Relaxed structures from a DFT study of the etch step (*NH)2(*O)SiF + HF(g) → (*NH)2SiF2 + *OH (HF breaking the Si-O back bond; NH in place of two of the site's O neighbours) on α-cristobalite SiO2(101) with 4.9 single silanols per nm²

They can include metastable forms, forms that only their symmetry keeps from distorting, and reference structures, such as a clean host or a free molecule. Many lattices were held, and may come from another functional. Learned potentials proposed many of the starting structures, and made any amorphous part.

A slab (2 F, 18 H, 2 N, 61 O and 32 Si atoms), relaxed in r2SCAN+rVV10 with the first 40 atoms held:
115
Lattice="12.8567 0 0 -2.0524 12.6918 0 0 0 22.5" pbc="T T F"
H 7.08 2.814 6
H 3.353 5.987 6
H -0.375 9.16 6
H 8.755 12.333 6
H 1.73 0.184 6.474
H 10.859 3.357 6.474
H 7.132 6.53 6.474
H 3.405 9.703 6.474
O 5.86 1.102 7.332
O 2.133 4.275 7.332
O 11.262 7.448 7.332
O 7.535 10.621 7.332
Si 6.589 2.542 7.355
Si 2.862 5.715 7.355
Si -0.866 8.888 7.355
Si 8.264 12.061 7.355
Si 2.254 0.294 7.843
O 9.266 0.518 7.774
Si 11.383 3.467 7.843
O 5.539 3.691 7.774
Si 7.656 6.64 7.843
O 1.812 6.864 7.774
Si 3.929 9.813 7.843
O 10.942 10.037 7.774
O 0 2.816 7.898
O 9.129 5.989 7.898
O 5.402 9.162 7.898
O 1.675 12.335 7.898
Si 5.232 0.017 8.345
O 2.383 1.84 8.29
Si 1.505 3.19 8.345
O 11.512 5.013 8.29
Si 10.634 6.363 8.345
O 7.785 8.186 8.29
Si 6.907 9.536 8.345
O 4.058 11.358 8.29
O 7.806 2.577 8.414
O 4.078 5.75 8.414
O 0.351 8.923 8.414
O 9.48 12.096 8.414
Si 5.38 4.896 8.848
Si 10.782 11.241 8.846
Si 9.1 1.71 8.865
O 10.406 2.668 8.866
O 6.682 5.849 8.866
Si 1.651 8.065 8.85
O 2.954 9.025 8.874
O -0.77 12.194 8.867
O 5.214 0.643 9.831
O 1.549 3.88 9.802
O 10.638 7.004 9.828
O 6.958 10.164 9.823
O 5.197 4.323 10.35
O 1.456 7.484 10.344
O 10.608 10.661 10.342
O 8.887 1.115 10.36
O 0.118 2.216 11.195
Si 0.865 3.648 11.237
Si 6.243 9.903 11.245
Si 4.657 0.541 11.342
O 9.14 5.416 11.288
Si 9.967 6.811 11.281
O 5.587 8.417 11.265
O 5.05 10.983 11.443
O 3.488 1.665 11.538
H 4.172 10.596 11.549
O -0.166 4.846 11.56
O 8.993 8.056 11.613
O 2.016 11.744 11.586
Si 9.452 1.334 11.867
Si 5.679 4.521 11.882
Si 1.969 7.679 11.868
Si -1.726 10.909 11.853
O 10.953 0.756 12.033
O -0.238 10.304 12.05
O 9.557 2.936 12.125
O 7.14 3.855 12.118
O 3.437 7.039 12.064
O 2.13 9.25 12.233
O -1.57 12.479 12.196
Si 12.484 1.15 12.315
H 6.149 1.949 12.296
O 5.823 6.055 12.316
N 5.88 0.975 12.443
O 2.008 3.682 12.384
Si 8.693 4.277 12.358
O 11.143 6.815 12.397
Si 4.973 7.425 12.393
O 7.415 10.057 12.359
Si 1.284 10.608 12.491
Si 3.308 2.78 12.711
Si -0.387 5.95 12.73
Si 8.749 9.211 12.73
O 4.62 3.724 12.81
O 0.897 6.934 12.828
O 10.053 10.177 12.819
N 8.572 0.473 13.054
Si 6.964 0.336 13.558
H 9.234 0.045 13.696
O -0.183 1.809 13.794
O 8.896 4.849 13.865
O 5.055 8.097 13.862
F 4.468 11.566 14.006
O 2.942 2.097 14.144
O -0.73 5.212 14.141
O 1.315 11.041 14.053
H 0.708 1.74 14.167
H 9.804 4.85 14.196
H 5.931 8.299 14.212
O 8.389 8.554 14.174
H -0.283 4.381 14.334
H 8.905 7.802 14.479
H 2.166 10.953 14.496
H 3.594 1.525 14.559
F 6.805 1.142 14.925
